Relaxed point defects in BaC2Al2 (P-3m1)

Each is one defect in a periodic cell, named by the atoms that it adds and removes. Nearby atoms may have rearranged, and its site needn't be the most stable one. Unless it was free, the lattice is the bulk crystal's, which may come from another functional.

One Al vacancy (Al19Ba10C20), relaxed in r2SCAN:
49
Lattice="-5.3298 -3.0772 6.9898 -8.883 3.0772 0 -3.5532 -6.1543 -6.9898" pbc="T T T"
C -3.518 -4.142 -4.983
C -10.653 -4.124 -4.748
C -7.046 -4.129 -4.719
Al -8.841 -5.168 -4.36
Al -5.219 -5.104 -4.382
Al -10.717 -2.053 -4.352
Al -8.627 -0.942 -2.759
Al -8.847 -7.192 -2.653
Al -14.232 -4.283 -2.683
Al -10.668 -4.314 -2.699
Al -7.247 -4.055 -2.661
C -12.454 -5.155 -2.211
C -5.456 -5.204 -2.204
C -15.999 -5.148 -2.209
C -8.877 -5.15 -2.219
C -7.043 -2.055 -2.217
C -3.533 -1.767 -2.164
C -4.298 -4.734 -1.907
Ba -10.988 -0.309 -0.639
Ba -14.214 -6.214 -0.008
Ba -10.632 -6.165 0.005
Ba -5.35 -3.013 0.041
Ba -7.186 -0.014 0.029
Ba -3.497 -0.022 -0.01
Ba -8.902 2.959 -0.001
Ba -7.111 -6.186 0.069
Ba -12.436 -3.201 0.243
Ba -8.864 -3.125 0.225
C -14.198 -4.134 2.221
C -10.64 -4.116 2.223
C -7.111 -4.094 2.197
C -12.453 -1.034 2.191
C -8.871 -1.033 2.21
C -5.307 -1.028 2.183
C -1.768 -1.005 2.263
Al -3.539 -2.066 2.598
Al -14.25 -2 2.642
Al -10.66 -1.985 2.648
Al -8.932 0.987 2.615
Al -12.333 -5.197 2.661
Al -7.079 -2.007 2.659
Al -8.87 -5.297 2.803
Al -10.619 -4.002 4.339
Al -7.11 -3.998 4.303
Al -12.437 -1.017 4.327
Al -8.876 -1.039 4.343
C -14.23 -2.061 4.741
C -10.685 -1.999 4.782
C -7.064 -1.995 4.768
